Relaxed structures from a DFT study of the reaction SiH2(g) → SiH2* (addition to dangling bonds; the Si atom bridges the two sites) at the two atoms of one dimer (bare Ge and bare Ge) on otherwise H-covered Si(001)-2×1

They can include metastable forms and reference structures, such as a clean host or a free molecule. Learned potentials proposed many of the starting structures, and made any amorphous part.

A slab (Ge2H48Si111), relaxed in r2SCAN+rVV10 with the first 64 atoms held:
161
Lattice="15.3748 0 0 0 15.3748 0 0 0 27.5" pbc="T T F"
H 1.922 0.789 6
H 5.766 0.789 6
H 9.609 0.789 6
H 13.453 0.789 6
H 1.922 3.055 6
H 5.766 3.055 6
H 9.609 3.055 6
H 13.453 3.055 6
H 1.922 4.633 6
H 5.766 4.633 6
H 9.609 4.633 6
H 13.453 4.633 6
H 1.922 6.899 6
H 5.766 6.899 6
H 9.609 6.899 6
H 13.453 6.899 6
H 1.922 8.476 6
H 5.766 8.476 6
H 9.609 8.476 6
H 13.453 8.476 6
H 1.922 10.742 6
H 5.766 10.742 6
H 9.609 10.742 6
H 13.453 10.742 6
H 1.922 12.32 6
H 5.766 12.32 6
H 9.609 12.32 6
H 13.453 12.32 6
H 1.922 14.586 6
H 5.766 14.586 6
H 9.609 14.586 6
H 13.453 14.586 6
Si 1.922 1.922 6.968
Si 5.766 1.922 6.968
Si 9.609 1.922 6.968
Si 13.453 1.922 6.968
Si 1.922 5.766 6.968
Si 5.766 5.766 6.968
Si 9.609 5.766 6.968
Si 13.453 5.766 6.968
Si 1.922 9.609 6.968
Si 5.766 9.609 6.968
Si 9.609 9.609 6.968
Si 13.453 9.609 6.968
Si 1.922 13.453 6.968
Si 5.766 13.453 6.968
Si 9.609 13.453 6.968
Si 13.453 13.453 6.968
Si 0 1.922 8.327
Si 3.844 1.922 8.327
Si 7.687 1.922 8.327
Si 11.531 1.922 8.327
Si 0 5.766 8.327
Si 3.844 5.766 8.327
Si 7.687 5.766 8.327
Si 11.531 5.766 8.327
Si 0 9.609 8.327
Si 3.844 9.609 8.327
Si 7.687 9.609 8.327
Si 11.531 9.609 8.327
Si 0 13.453 8.327
Si 3.844 13.453 8.327
Si 7.687 13.453 8.327
Si 11.531 13.453 8.327
Si 3.876 0 9.684
Si 7.655 0 9.684
Si 11.564 0 9.684
Si 15.342 0 9.684
Si 3.875 3.843 9.683
Si 7.652 3.842 9.679
Si 11.567 3.842 9.679
Si 15.343 3.843 9.683
Si 3.88 7.687 9.689
Si 7.66 7.687 9.691
Si 11.558 7.687 9.691
Si 15.338 7.687 9.689
Si 3.875 11.532 9.683
Si 7.652 11.533 9.679
Si 11.566 11.533 9.679
Si 15.343 11.532 9.683
Si 9.609 3.839 10.943
Si 9.609 11.535 10.943
Si 1.922 0 10.958
Si 9.609 0 10.958
Si 1.922 3.844 10.959
Si 1.922 7.687 10.96
Si 9.609 7.687 10.98
Si 1.922 11.53 10.959
Si 5.765 0 11.125
Si 13.453 0 11.124
Si 5.765 3.841 11.121
Si 13.454 3.841 11.122
Si 5.772 7.687 11.135
Si 13.447 7.687 11.135
Si 5.764 11.533 11.122
Si 13.454 11.533 11.121
Si 1.922 1.922 12.274
Si 9.609 1.925 12.267
Si 9.609 5.749 12.278
Si 1.922 5.765 12.276
Si 1.922 9.609 12.276
Si 9.609 9.625 12.278
Si 9.609 13.45 12.267
Si 1.922 13.453 12.274
Si 5.764 1.922 12.526
Si 13.454 1.922 12.526
Si 5.766 5.756 12.531
Si 13.452 5.756 12.531
Si 5.766 9.618 12.531
Si 13.452 9.618 12.531
Si 5.764 13.453 12.526
Si 13.454 13.453 12.526
Si 0.109 1.922 13.768
Si 3.734 1.922 13.768
Si 7.797 1.916 13.762
Si 11.421 1.916 13.761
Si 7.803 5.715 13.768
Si 11.416 5.715 13.768
Si 0.109 5.764 13.771
Si 3.735 5.764 13.771
Si 0.108 9.61 13.77
Si 3.735 9.61 13.77
Si 7.802 9.66 13.768
Si 11.416 9.66 13.768
Si 0.109 13.453 13.768
Si 3.734 13.453 13.768
Si 7.797 13.459 13.761
Si 11.421 13.459 13.761
Si 0.718 0 14.986
Si 3.126 0 14.987
Si 8.406 0 14.981
Si 10.813 0 14.981
Si 0.718 3.843 14.989
Si 3.126 3.843 14.989
Si 8.406 3.814 15.008
Si 10.812 3.814 15.008
Si 0.717 7.687 14.989
Si 3.127 7.687 14.989
Ge 8.237 7.687 15.007
Ge 10.982 7.687 15.008
Si 0.718 11.532 14.989
Si 3.126 11.532 14.989
Si 8.406 11.561 15.008
Si 10.812 11.56 15.008
H 0.182 0 16.38
H 3.661 0.001 16.381
H 7.868 -0.001 16.374
H 11.351 0 16.374
H 0.181 3.841 16.383
H 3.662 3.841 16.383
H 7.86 3.815 16.398
H 11.359 3.815 16.397
H 0.183 7.687 16.383
H 3.661 7.688 16.383
H 0.182 11.533 16.383
H 3.662 11.534 16.383
H 7.859 11.56 16.397
H 11.359 11.56 16.398
Si 9.608 7.686 16.901
H 9.609 6.453 17.725
H 9.608 8.921 17.724
